Relaxed structures from a DFT study of interstitial Na at the intrinsic stacking fault on (111) in Si (Fd-3m)

They can include metastable forms, forms that only their symmetry keeps from distorting, and reference structures, such as a clean host or a free molecule. Many lattices were held, and may come from another functional. Learned potentials proposed many of the starting structures, and made any amorphous part.

A periodic cell with the fault and a point defect at one site (1 Na and 192 Si atoms, charge +1), relaxed in r2SCAN:
193
Lattice="11.54 -6.6626 0 0 13.3252 0 0 0 25.1684" pbc="T T T"
Na 1.923 -1.111 0.778
Si 5.77 -3.331 2.337
Si 9.608 -3.326 2.339
Si 7.701 0.006 2.339
Si 1.923 3.333 2.337
Si 5.778 3.337 2.339
Si 9.616 3.332 2.338
Si 0 6.654 2.339
Si 3.846 6.654 2.339
Si 7.685 6.668 2.339
Si 11.501 -6.639 2.37
Si 3.885 0.023 2.37
Si 1.923 9.948 2.37
Si 7.691 -4.44 3.129
Si 11.534 -4.42 3.136
Si 5.79 -1.115 3.136
Si 9.616 -1.11 3.129
Si 3.852 2.242 3.136
Si 7.695 2.223 3.129
Si 11.524 2.207 3.136
Si 9.596 5.548 3.136
Si 1.923 5.551 3.129
Si 5.77 5.553 3.129
Si 3.861 8.869 3.136
Si 1.923 -1.11 3.277
Si 7.691 -4.44 5.483
Si 11.535 -4.435 5.49
Si 5.776 -1.108 5.49
Si 9.616 -1.109 5.484
Si 3.851 2.227 5.49
Si 7.694 2.223 5.484
Si 11.537 2.215 5.49
Si 1.923 5.551 5.484
Si 5.77 5.553 5.484
Si 9.609 5.555 5.49
Si 3.848 8.878 5.491
Si 1.923 -1.11 5.595
Si 9.613 -5.549 6.27
Si 3.867 -2.232 6.288
Si 7.697 -2.221 6.271
Si 1.923 1.135 6.288
Si 5.773 1.113 6.27
Si 9.613 1.109 6.271
Si -0.001 4.447 6.272
Si 3.847 4.447 6.271
Si 7.69 4.441 6.272
Si 11.519 4.431 6.288
Si 1.923 7.771 6.27
Si 5.773 7.772 6.272
Si 9.615 -5.551 8.622
Si 3.853 -2.224 8.636
Si 7.695 -2.221 8.623
Si 1.923 1.119 8.636
Si 5.771 1.112 8.622
Si 9.615 1.11 8.624
Si -0.001 4.444 8.624
Si 3.847 4.444 8.623
Si 7.691 4.442 8.624
Si 11.533 4.439 8.636
Si 1.923 7.772 8.622
Si 5.771 7.773 8.624
Si 11.538 -6.661 9.409
Si 5.776 -3.334 9.415
Si 9.618 -3.33 9.409
Si 3.848 0.002 9.409
Si 7.693 0 9.409
Si 1.923 3.339 9.415
Si 5.769 3.332 9.409
Si 9.61 3.329 9.415
Si -0.001 6.664 9.409
Si 3.847 6.664 9.409
Si 7.693 6.662 9.409
Si 1.923 9.992 9.409
Si 5.772 -3.332 11.783
Si 9.617 -3.331 11.779
Si -0.001 0.001 11.779
Si 3.848 0.001 11.779
Si 7.693 0 11.779
Si 1.924 3.334 11.783
Si 5.77 3.332 11.779
Si 9.615 3.331 11.783
Si 0 6.664 11.779
Si 3.847 6.664 11.779
Si 7.694 6.663 11.779
Si 1.923 9.994 11.779
Si 9.616 -5.552 12.568
Si 3.847 -2.221 12.566
Si 7.695 -2.22 12.568
Si 1.923 1.111 12.566
Si 5.77 1.111 12.568
Si 9.616 1.11 12.568
Si -0.001 4.443 12.568
Si 3.847 4.443 12.568
Si 7.692 4.442 12.568
Si 1.923 7.773 12.568
Si 5.77 7.772 12.568
Si 0 11.105 12.566
Si 9.616 -5.551 14.938
Si 3.846 -2.22 14.936
Si 7.694 -2.22 14.938
Si 1.923 1.11 14.936
Si 5.77 1.111 14.938
Si 9.617 1.111 14.937
Si -0.001 4.442 14.937
Si 3.847 4.442 14.937
Si 7.693 4.443 14.937
Si 1.923 7.773 14.938
Si 5.77 7.773 14.938
Si 0.001 11.105 14.936
Si 5.769 -3.33 15.719
Si 9.617 -3.33 15.722
Si 0 0.001 15.722
Si 3.847 0.001 15.722
Si 7.694 0.001 15.722
Si 1.923 3.331 15.719
Si 5.77 3.332 15.722
Si 9.618 3.333 15.719
Si 0 6.663 15.722
Si 3.847 6.663 15.722
Si 7.693 6.663 15.722
Si 1.924 9.995 15.722
Si 5.767 -3.329 18.07
Si 9.615 -3.33 18.074
Si -0.001 0.001 18.075
Si 3.847 0.001 18.074
Si 7.695 0.002 18.074
Si 1.923 3.329 18.07
Si 5.771 3.333 18.074
Si 9.619 3.334 18.07
Si 0 6.661 18.074
Si 3.846 6.661 18.073
Si 7.691 6.664 18.073
Si 1.923 9.994 18.074
Si 7.689 -4.439 18.849
Si 7.697 2.224 18.849
Si 1.923 5.548 18.849
Si 11.538 -4.44 18.852
Si 1.923 -1.11 18.856
Si 5.771 -1.109 18.852
Si 9.616 -1.11 18.857
Si 3.848 2.222 18.852
Si 5.77 5.553 18.857
Si 9.615 5.554 18.852
Si 0 8.883 18.852
Si 3.846 8.883 18.852
Si 7.683 -4.435 21.201
Si 11.536 -4.436 21.206
Si 1.923 -1.11 21.211
Si 5.776 -1.11 21.206
Si 9.616 -1.11 21.211
Si 3.85 2.227 21.206
Si 7.703 2.228 21.201
Si 11.537 2.216 21.206
Si 1.923 5.541 21.201
Si 5.77 5.553 21.211
Si 9.61 5.554 21.206
Si 3.849 8.879 21.206
Si 9.606 -5.545 21.971
Si 3.851 -2.223 21.979
Si 7.695 -2.219 21.996
Si 11.538 -2.219 21.996
Si 1.923 1.117 21.979
Si 5.78 1.117 21.971
Si 9.616 1.109 21.996
Si 3.848 4.443 21.996
Si 7.692 4.444 21.996
Si 11.535 4.44 21.979
Si 1.923 7.762 21.971
Si 5.77 7.772 21.996
Si 9.53 -5.502 24.319
Si 3.882 -2.242 24.327
Si 1.923 1.152 24.328
Si 5.856 1.161 24.319
Si 11.504 4.421 24.327
Si 1.922 7.673 24.319
Si 7.69 -2.211 24.351
Si 11.533 -2.227 24.351
Si 9.625 1.109 24.351
Si 3.852 4.436 24.351
Si 7.695 4.451 24.351
Si 5.761 7.772 24.351
Si 11.421 -6.594 25.1
Si 3.965 0.069 25.1
Si 1.923 9.857 25.099
Si 5.786 -3.34 25.15
Si 9.606 -3.309 25.152
Si 7.716 -0.001 25.152
Si 11.526 -0.019 25.152
Si 9.6 3.323 25.15
Si 1.923 3.35 25.15
Si 5.779 3.354 25.152
Si 3.86 6.645 25.152
Si 7.67 6.661 25.152

A periodic cell with the fault and a point defect at one site (1 Na and 192 Si atoms, charge +1), relaxed in r2SCAN:
193
Lattice="11.54 -6.6626 0 0 13.3252 0 0 0 25.1684" pbc="T T T"
Si 5.774 -3.335 2.329
Si 9.622 -3.335 2.329
Si 0.005 -0.003 2.329
Si 3.848 -0.002 2.325
Si 7.698 -0.004 2.329
Si 1.928 3.327 2.329
Si 5.775 3.328 2.329
Si 9.621 3.327 2.329
Si 0.005 6.656 2.325
Si 3.852 6.659 2.329
Si 7.701 6.66 2.325
Si 1.928 9.99 2.329
Si 7.699 -4.445 3.111
Si 1.928 -1.113 3.111
Si 5.771 -1.112 3.105
Si 9.622 -1.115 3.111
Si 0.005 2.217 3.112
Si 3.851 2.217 3.111
Si 7.698 2.217 3.111
Si 1.928 5.548 3.111
Si 9.622 5.549 3.111
Si 5.779 5.551 3.105
Si 0.005 8.875 3.105
Si 3.851 8.88 3.111
Si 1.929 -1.115 5.466
Si 5.765 -1.108 5.457
Si 9.621 -1.112 5.466
Si 0.004 2.217 5.468
Si 3.852 2.217 5.466
Si 7.698 2.217 5.465
Si 9.619 5.548 5.466
Si 1.928 5.551 5.466
Si 5.784 5.554 5.457
Si 0.004 8.869 5.457
Si 3.851 8.88 5.465
Si 7.696 8.879 5.466
Si 9.622 -5.555 6.25
Si 7.688 -2.219 6.228
Si 0.005 4.437 6.25
Si 3.861 4.444 6.228
Si 0.004 11.09 6.228
Si 1.927 1.108 6.25
Si 5.775 1.109 6.25
Si 9.619 1.107 6.25
Si 7.699 4.437 6.25
Si 1.929 7.77 6.25
Si 5.774 7.771 6.25
Si 3.85 11.1 6.25
Si 7.631 -2.186 8.574
Si 1.94 1.099 8.606
Si 5.77 1.114 8.603
Si 9.616 1.1 8.603
Si 7.705 4.438 8.603
Si 0.004 4.454 8.605
Si 3.916 4.476 8.575
Si 1.931 7.763 8.603
Si 5.778 7.777 8.603
Si 9.607 7.762 8.605
Si 0.004 11.025 8.575
Si 3.842 11.101 8.603
Si 9.528 -3.281 9.366
Si 3.858 -0.008 9.404
Si 7.688 0.012 9.403
Si 5.792 3.328 9.402
Si 9.612 3.312 9.403
Si 2.019 3.381 9.366
Si 0.004 6.668 9.404
Si 3.86 6.675 9.403
Si 7.69 6.655 9.403
Si 1.936 9.975 9.403
Si 5.756 9.991 9.403
Si 0.003 13.216 9.366
Na 0.002 2.219 10.587
Si 9.527 -3.28 11.808
Si 3.858 -0.007 11.774
Si 7.688 0.012 11.774
Si 5.792 3.329 11.773
Si 9.612 3.312 11.774
Si 2.02 3.381 11.808
Si 0.004 6.669 11.774
Si 3.86 6.675 11.774
Si 7.689 6.655 11.773
Si 1.936 9.975 11.774
Si 5.756 9.992 11.774
Si 0.003 13.215 11.808
Si 7.631 -2.186 12.605
Si 1.94 1.099 12.573
Si 5.77 1.115 12.577
Si 9.616 1.1 12.577
Si 7.706 4.438 12.577
Si 0.004 4.454 12.573
Si 3.916 4.477 12.605
Si 1.932 7.763 12.577
Si 5.778 7.778 12.577
Si 9.607 7.762 12.573
Si 0.004 11.025 12.605
Si 3.842 11.101 12.577
Si 9.62 -5.555 14.946
Si 1.928 1.107 14.946
Si 5.773 1.11 14.948
Si 9.619 1.105 14.948
Si 0.004 4.44 14.946
Si 7.7 4.438 14.948
Si 1.929 7.768 14.948
Si 5.775 7.773 14.948
Si 3.848 11.101 14.949
Si 7.687 -2.218 14.97
Si 3.861 4.445 14.969
Si 0.004 11.089 14.97
Si 9.62 -3.333 15.731
Si 3.852 -0.003 15.734
Si 7.695 0.004 15.744
Si 1.929 3.329 15.73
Si 5.781 3.327 15.744
Si 9.616 3.323 15.744
Si 0.005 6.661 15.734
Si 3.854 6.667 15.743
Si 7.697 6.659 15.733
Si 1.933 9.986 15.744
Si 5.767 9.99 15.744
Si 0.004 13.321 15.731
Si 9.62 -3.334 18.086
Si 3.85 -0.002 18.088
Si 7.696 0 18.095
Si 1.928 3.329 18.085
Si 5.777 3.328 18.095
Si 9.619 3.326 18.095
Si 0.004 6.659 18.088
Si 3.852 6.662 18.095
Si 7.698 6.66 18.087
Si 1.929 9.989 18.095
Si 5.771 9.991 18.095
Si 0.004 13.322 18.086
Si 7.698 -4.444 18.87
Si 1.927 -1.113 18.87
Si 5.773 -1.112 18.872
Si 9.621 -1.113 18.87
Si 0.004 2.218 18.866
Si 3.851 2.218 18.869
Si 7.697 2.218 18.879
Si 1.928 5.549 18.869
Si 9.621 5.549 18.87
Si 5.775 5.55 18.872
Si 0.004 8.879 18.872
Si 3.851 8.881 18.879
Si 7.698 -4.445 21.224
Si 1.927 -1.114 21.225
Si 5.774 -1.113 21.226
Si 9.621 -1.114 21.225
Si 0.004 2.217 21.221
Si 3.851 2.218 21.224
Si 7.698 2.217 21.231
Si 1.927 5.548 21.224
Si 5.775 5.549 21.226
Si 9.621 5.549 21.224
Si 0.004 8.879 21.226
Si 3.851 8.88 21.231
Si 9.622 -5.555 22.005
Si 3.851 -2.223 22.008
Si 7.698 -2.224 22.007
Si 1.927 1.108 22.005
Si 5.774 1.107 22.008
Si 9.622 1.106 22.008
Si 0.004 4.437 22.005
Si 3.851 4.439 22.006
Si 7.698 4.439 22.008
Si 1.927 7.769 22.008
Si 5.776 7.77 22.008
Si 0.004 11.101 22.007
Si 9.623 -5.555 24.359
Si 3.851 -2.224 24.362
Si 7.698 -2.225 24.361
Si 1.927 1.107 24.359
Si 5.774 1.107 24.362
Si 9.621 1.106 24.362
Si 0.005 4.437 24.359
Si 3.851 4.438 24.361
Si 7.698 4.438 24.362
Si 1.928 7.769 24.362
Si 5.775 7.769 24.362
Si 0.005 11.101 24.361
Si 5.775 -3.335 25.143
Si 9.622 -3.335 25.143
Si 0.005 -0.003 25.143
Si 3.85 -0.003 25.141
Si 7.698 -0.004 25.143
Si 1.928 3.327 25.142
Si 5.775 3.328 25.143
Si 9.621 3.328 25.143
Si 0.005 6.657 25.141
Si 3.851 6.659 25.143
Si 7.7 6.66 25.141
Si 1.928 9.99 25.143

A periodic cell with the fault and a point defect at one site (1 Na and 192 Si atoms, charge +1), relaxed in r2SCAN:
193
Lattice="11.54 -6.6626 0 0 13.3252 0 0 0 25.1684" pbc="T T T"
Na 3.847 2.221 0.779
Si 9.609 -3.326 2.338
Si -0.001 0 2.337
Si 7.694 0 2.337
Si 11.532 0.005 2.338
Si 9.624 3.336 2.338
Si 3.847 6.663 2.337
Si 7.701 6.667 2.338
Si 1.923 9.985 2.338
Si 5.77 9.985 2.338
Si 3.847 -0.046 2.37
Si 1.884 3.354 2.37
Si 5.809 3.354 2.37
Si 7.694 -4.441 3.128
Si 11.52 -4.447 3.136
Si 5.785 -1.125 3.136
Si 9.615 -1.109 3.128
Si 7.714 2.216 3.136
Si 1.918 5.573 3.136
Si 5.775 5.573 3.136
Si 9.619 5.554 3.128
Si 0 8.884 3.128
Si 3.847 8.881 3.128
Si 1.908 12.2 3.136
Si 3.847 2.221 3.277
Si 7.694 -4.442 5.483
Si 11.533 -4.44 5.49
Si 5.772 -1.117 5.49
Si 9.616 -1.109 5.483
Si 7.7 2.222 5.49
Si 1.919 5.558 5.49
Si 5.775 5.558 5.49
Si 9.618 5.553 5.483
Si 0 8.884 5.483
Si 3.847 8.882 5.483
Si 1.921 12.209 5.49
Si 3.847 2.221 5.595
Si 7.697 -2.223 6.271
Si 11.537 -2.219 6.269
Si 1.903 1.099 6.288
Si 5.791 1.099 6.288
Si 9.621 1.109 6.271
Si 7.697 4.444 6.269
Si 11.537 4.44 6.271
Si 3.847 4.466 6.288
Si 1.923 7.778 6.271
Si 5.771 7.778 6.271
Si 9.613 7.771 6.271
Si 3.847 11.101 6.269
Si 3.847 -2.222 8.622
Si 7.695 -2.222 8.623
Si 11.539 -2.22 8.622
Si 1.916 1.106 8.636
Si 5.777 1.106 8.636
Si 9.618 1.11 8.623
Si 3.847 4.45 8.636
Si 7.695 4.442 8.621
Si 11.539 4.441 8.623
Si 1.923 7.775 8.623
Si 5.77 7.775 8.623
Si 9.615 7.772 8.623
Si 5.771 -3.33 9.408
Si 9.617 -3.332 9.408
Si 3.847 -0.002 9.409
Si 7.7 -0.004 9.414
Si 1.922 3.332 9.409
Si 5.772 3.332 9.409
Si 9.617 3.33 9.408
Si 0.002 6.663 9.408
Si 3.847 6.67 9.414
Si 7.692 6.663 9.408
Si 11.534 6.659 9.414
Si 1.923 9.995 9.408
Si 5.77 -3.331 11.778
Si 9.617 -3.332 11.778
Si 3.847 -0.001 11.778
Si 7.696 -0.001 11.782
Si 1.923 3.332 11.778
Si 5.771 3.331 11.778
Si 9.616 3.331 11.778
Si 0.001 6.662 11.778
Si 3.847 6.665 11.782
Si 7.693 6.662 11.778
Si 11.538 6.661 11.782
Si 1.923 9.994 11.778
Si 9.615 -5.552 12.567
Si 3.847 -2.221 12.567
Si 7.694 -2.222 12.567
Si 1.923 1.11 12.565
Si 5.77 1.11 12.565
Si 9.618 1.11 12.567
Si -0.001 4.442 12.567
Si 3.846 4.442 12.565
Si 7.693 4.441 12.567
Si 1.922 7.774 12.567
Si 5.771 7.774 12.567
Si -0.001 11.103 12.567
Si 9.616 -5.552 14.936
Si 3.846 -2.221 14.937
Si 7.693 -2.222 14.937
Si 1.924 1.111 14.935
Si 5.769 1.11 14.935
Si 9.617 1.11 14.937
Si 0 4.441 14.937
Si 3.846 4.44 14.935
Si 7.693 4.441 14.937
Si 1.922 7.773 14.936
Si 5.77 7.773 14.936
Si 0 11.103 14.937
Si 5.77 -3.332 15.721
Si 9.616 -3.332 15.721
Si 0.001 0 15.718
Si 3.846 0 15.721
Si 7.692 0 15.718
Si 1.923 3.331 15.721
Si 5.769 3.331 15.721
Si 9.617 3.331 15.721
Si 0 6.663 15.721
Si 3.846 6.661 15.718
Si 7.693 6.663 15.721
Si 1.923 9.993 15.721
Si 9.614 -3.331 18.072
Si 0.002 0.001 18.069
Si 3.846 -0.001 18.074
Si 7.69 0.001 18.069
Si 11.537 0.001 18.073
Si 1.922 3.331 18.074
Si 5.769 3.331 18.074
Si 9.618 3.332 18.072
Si 3.846 6.659 18.069
Si 7.694 6.663 18.072
Si 1.922 9.992 18.072
Si 5.769 9.992 18.073
Si 9.612 -1.108 18.848
Si 9.62 5.554 18.848
Si 3.846 8.878 18.848
Si 7.693 -4.442 18.855
Si 11.538 -4.441 18.851
Si 5.769 -1.112 18.851
Si 3.846 2.22 18.855
Si 7.694 2.221 18.851
Si 1.921 5.553 18.851
Si 5.771 5.553 18.851
Si -0.001 8.883 18.855
Si 1.923 12.213 18.851
Si 7.692 -4.442 21.209
Si 11.533 -4.442 21.205
Si 5.772 -1.116 21.205
Si 9.606 -1.105 21.2
Si 3.846 2.221 21.21
Si 7.699 2.221 21.205
Si 1.919 5.557 21.205
Si 5.772 5.557 21.205
Si 9.626 5.558 21.199
Si -0.001 8.883 21.209
Si 3.846 8.872 21.2
Si 1.92 12.209 21.205
Si 9.614 -5.551 21.995
Si 7.693 -2.223 21.995
Si 11.529 -2.215 21.971
Si 1.918 1.108 21.979
Si 5.774 1.108 21.979
Si 9.618 1.111 21.995
Si 3.846 4.447 21.978
Si 7.703 4.448 21.971
Si 1.921 7.774 21.995
Si 5.771 7.774 21.995
Si -0.001 11.102 21.995
Si 3.846 11.092 21.971
Si 11.453 -2.171 24.319
Si 1.888 1.09 24.327
Si 5.805 1.09 24.327
Si 3.846 4.483 24.327
Si 7.779 4.492 24.319
Si 3.846 11.004 24.319
Si 9.619 -5.543 24.35
Si 7.684 -2.223 24.35
Si 9.614 1.119 24.35
Si 1.916 7.767 24.35
Si 5.776 7.766 24.35
Si 0.008 11.102 24.35
Si 3.847 -0.137 25.1
Si 7.709 -0.009 25.15
Si 1.805 3.4 25.1
Si 5.888 3.4 25.1
Si 3.846 6.681 25.15
Si 11.524 6.654 25.15
Si 9.593 -3.333 25.151
Si 11.53 0.021 25.151
Si 9.639 3.329 25.151
Si 7.703 6.684 25.151
Si 1.909 9.975 25.151
Si 5.783 9.975 25.151

A periodic cell with the fault and a point defect at one site (1 Na and 192 Si atoms, charge +1), relaxed in r2SCAN:
193
Lattice="11.54 -6.6626 0 0 13.3252 0 0 0 25.1684" pbc="T T T"
Na 1.926 1.113 1.531
Si 9.605 -3.318 2.329
Si 7.721 0.006 2.327
Si 11.531 0.022 2.327
Si 5.79 3.344 2.329
Si 9.612 3.313 2.327
Si 3.865 6.685 2.327
Si 7.674 6.668 2.327
Si 1.928 9.978 2.329
Si 5.784 9.976 2.327
Si 3.969 -0.066 2.379
Si 1.928 3.471 2.379
Si 11.425 6.597 2.38
Si 7.701 -4.447 3.128
Si 9.63 -1.104 3.128
Si 7.696 2.216 3.129
Si 11.539 2.231 3.128
Si 5.766 5.558 3.129
Si 3.858 8.893 3.128
Si 11.508 -4.418 3.152
Si 5.861 -1.157 3.16
Si 3.887 2.244 3.151
Si 9.534 5.505 3.16
Si 1.928 5.655 3.16
Si 1.927 12.177 3.152
Si 7.696 -4.439 5.483
Si 1.928 -1.113 5.5
Si 5.785 -1.113 5.508
Si 9.621 -1.105 5.483
Si 0 2.227 5.5
Si 3.855 2.226 5.5
Si 7.699 2.223 5.484
Si 9.611 5.55 5.508
Si 1.928 5.567 5.508
Si 5.774 5.557 5.484
Si 0.003 8.886 5.483
Si 3.853 8.886 5.483
Si 9.615 -5.549 6.273
Si 3.855 -2.223 6.273
Si 7.708 -2.223 6.278
Si 1.927 1.114 6.268
Si 5.78 1.113 6.273
Si 9.621 1.114 6.269
Si 7.688 4.44 6.279
Si 0.001 4.451 6.273
Si 3.854 4.45 6.273
Si 1.928 7.788 6.278
Si 5.775 7.776 6.269
Si 0.001 11.102 6.273
Si 9.619 -5.55 8.625
Si 3.852 -2.219 8.625
Si 7.701 -2.22 8.628
Si 1.927 1.113 8.621
Si 5.775 1.112 8.625
Si 9.62 1.113 8.621
Si 0.004 4.446 8.625
Si 3.85 4.446 8.625
Si 7.693 4.442 8.628
Si 1.927 7.781 8.628
Si 5.774 7.776 8.621
Si 0.002 11.106 8.625
Si 5.776 -3.33 9.409
Si 9.623 -3.33 9.412
Si 0.004 0.003 9.407
Si 3.851 0.003 9.406
Si 7.699 0.002 9.409
Si 1.927 3.335 9.406
Si 5.771 3.333 9.412
Si 9.619 3.333 9.408
Si 0.004 6.668 9.409
Si 3.851 6.667 9.408
Si 7.695 6.665 9.408
Si 1.927 10 9.412
Si 5.774 -3.329 11.778
Si 9.621 -3.329 11.78
Si 0.004 0.003 11.777
Si 3.85 0.003 11.777
Si 7.698 0.003 11.778
Si 1.927 3.334 11.777
Si 5.773 3.333 11.78
Si 9.62 3.333 11.778
Si 0.004 6.665 11.778
Si 3.851 6.666 11.778
Si 7.696 6.665 11.778
Si 1.927 9.998 11.78
Si 9.62 -5.551 12.566
Si 3.851 -2.218 12.566
Si 7.697 -2.218 12.565
Si 1.927 1.113 12.566
Si 5.774 1.112 12.566
Si 9.62 1.113 12.567
Si 0.005 4.444 12.566
Si 3.85 4.445 12.566
Si 7.697 4.444 12.565
Si 1.927 7.775 12.565
Si 5.774 7.776 12.567
Si 0.003 11.107 12.566
Si 9.62 -5.55 14.936
Si 3.851 -2.219 14.936
Si 7.696 -2.217 14.934
Si 1.927 1.113 14.936
Si 5.775 1.113 14.936
Si 9.621 1.113 14.937
Si 0.004 4.445 14.936
Si 3.851 4.445 14.936
Si 7.7 4.445 14.934
Si 1.928 7.773 14.934
Si 5.774 7.776 14.937
Si 0.004 11.106 14.936
Si 5.774 -3.328 15.721
Si 9.619 -3.327 15.716
Si 0.004 0.002 15.72
Si 3.852 0.003 15.72
Si 7.698 0.003 15.721
Si 1.928 3.334 15.72
Si 5.777 3.335 15.716
Si 9.622 3.334 15.721
Si 0.005 6.665 15.721
Si 3.851 6.665 15.721
Si 7.698 6.666 15.721
Si 1.928 9.994 15.716
Si 5.774 -3.329 18.073
Si 9.615 -3.325 18.066
Si 0.003 0.002 18.072
Si 3.853 0.001 18.072
Si 7.698 0.004 18.073
Si 1.928 3.336 18.072
Si 5.781 3.338 18.066
Si 9.622 3.334 18.073
Si 0.004 6.665 18.073
Si 3.852 6.665 18.073
Si 7.698 6.666 18.073
Si 1.928 9.989 18.066
Si 11.538 -4.435 18.84
Si 3.858 2.228 18.84
Si 1.928 12.21 18.84
Si 7.697 -4.438 18.854
Si 5.776 -1.108 18.855
Si 9.62 -1.107 18.854
Si 7.7 2.224 18.854
Si 1.928 5.556 18.855
Si 5.776 5.556 18.854
Si 9.62 5.554 18.855
Si 0.005 8.885 18.854
Si 3.852 8.885 18.854
Si 7.695 -4.437 21.208
Si 11.524 -4.427 21.19
Si 5.778 -1.109 21.209
Si 9.619 -1.105 21.208
Si 3.872 2.236 21.19
Si 7.702 2.226 21.208
Si 1.929 5.559 21.209
Si 5.778 5.558 21.207
Si 9.619 5.554 21.209
Si 0.005 8.883 21.208
Si 3.853 8.883 21.207
Si 1.929 12.194 21.19
Si 1.928 1.113 21.883
Si 9.615 -5.55 21.989
Si 3.857 -2.223 21.989
Si 7.7 -2.218 21.996
Si 5.782 1.112 21.989
Si 9.622 1.114 21.996
Si 7.697 4.444 21.996
Si 0.003 4.451 21.989
Si 3.854 4.451 21.989
Si 1.929 7.778 21.996
Si 5.776 7.776 21.996
Si 0.001 11.103 21.989
Si 1.928 1.113 24.201
Si 9.601 -5.543 24.343
Si 11.53 -2.203 24.343
Si 5.795 1.119 24.343
Si 3.867 4.46 24.343
Si 0 11.087 24.343
Si 3.857 11.087 24.343
Si 7.701 -2.218 24.351
Si 9.622 1.114 24.351
Si 7.696 4.444 24.351
Si 1.929 7.778 24.351
Si 5.775 7.776 24.351
Si 5.783 -3.332 25.14
Si 9.621 -3.327 25.142
Si 3.891 -0.02 25.109
Si 7.706 -0.001 25.14
Si 5.776 3.335 25.142
Si 9.614 3.33 25.14
Si 1.928 3.38 25.109
Si 11.505 6.643 25.109
Si 0.005 6.675 25.14
Si 3.852 6.675 25.14
Si 7.691 6.661 25.14
Si 1.929 9.997 25.142
